Relaxed structures: Si0.6875Ge0.3125/Si0.15625Ge0.84375 on Si(001)

Each layer is strained to the substrate's lattice, and an alloy is one quasirandom cell.

A superlattice of the two layers (Ge56Si40), relaxed in r2SCAN:
96
Lattice="7.682 0 0 0 7.682 0 0 0 33.8434" pbc="T T T"
Si 0.002 0.009 0.703
Ge 3.841 0.028 0.699
Si 0.024 3.831 0.695
Si 3.815 3.814 0.658
Ge 5.751 3.83 2.043
Si 5.791 0.01 2.063
Si 1.93 3.849 2.057
Si 1.892 7.673 2.075
Si 1.896 5.762 3.428
Ge 1.919 1.919 3.47
Ge 5.764 1.893 3.494
Ge 5.789 5.787 3.46
Si 0.031 5.746 4.848
Ge 3.809 5.802 4.848
Si 0.006 1.936 4.879
Si 3.836 1.884 4.878
Si 0.006 3.847 6.212
Ge 3.838 3.822 6.234
Si 3.834 0.02 6.286
Ge 0.008 7.677 6.261
Ge 5.797 3.843 7.648
Si 1.94 0.004 7.659
Si 5.743 0 7.654
Ge 1.887 3.839 7.654
Si 1.914 1.896 9.03
Si 5.768 1.9 9.035
Si 1.918 5.787 9.025
Si 5.765 5.784 9.03
Si 0.008 1.905 10.393
Si 3.833 1.938 10.375
Si 3.837 5.744 10.368
Si 0.004 5.778 10.387
Si 0.028 3.842 11.723
Si 3.811 3.845 11.737
Si 0.005 0 11.764
Ge 3.837 7.677 11.768
Si 5.791 0.004 13.125
Ge 5.767 3.836 13.096
Si 1.912 3.862 13.122
Si 1.891 7.66 13.149
Ge 1.913 1.923 14.525
Ge 5.769 1.897 14.547
Si 1.883 5.758 14.514
Ge 5.8 5.783 14.526
Si 0.005 1.9 15.944
Si 3.836 1.919 15.922
Si 0.024 5.781 15.942
Ge 3.816 5.767 15.905
Si 0.004 0.009 17.312
Ge 3.836 0.028 17.342
Ge 3.842 3.817 17.33
Ge 7.681 3.834 17.318
Ge 1.882 0.011 18.755
Ge 5.799 0.032 18.761
Ge 1.917 3.832 18.773
Ge 5.766 3.81 18.789
Ge 1.929 1.917 20.229
Si 5.754 1.914 20.217
Ge 1.905 5.766 20.199
Ge 5.777 5.767 20.195
Si 3.868 1.917 21.597
Ge 3.842 5.765 21.62
Ge 7.652 1.92 21.658
Ge 7.681 5.762 21.678
Ge 3.846 0.032 23.035
Ge 3.847 3.809 23.035
Si 7.678 0.004 23.063
Si 7.677 3.836 23.062
Ge 1.899 0.007 24.468
Ge 5.784 0.003 24.474
Ge 1.895 3.833 24.473
Ge 5.788 3.837 24.48
Ge 1.909 1.916 25.933
Ge 5.773 1.917 25.931
Ge 1.912 5.765 25.928
Ge 5.769 5.765 25.926
Ge 3.842 1.92 27.364
Ge 7.68 1.892 27.399
Ge 3.846 5.761 27.369
Ge 7.676 5.79 27.404
Ge 3.846 0.003 28.818
Si 7.673 0.008 28.827
Ge 3.846 3.837 28.819
Ge 7.675 3.833 28.824
Ge 1.894 0.005 30.231
Ge 5.785 0.033 30.267
Ge 1.92 3.835 30.259
Ge 5.76 3.805 30.287
Ge 1.941 1.912 31.704
Si 5.741 1.917 31.722
Ge 1.911 5.769 31.683
Ge 5.77 5.762 31.692
Si 3.855 1.931 33.107
Ge 7.664 1.918 33.13
Ge 3.837 5.747 33.123
Ge 0.003 5.763 33.159
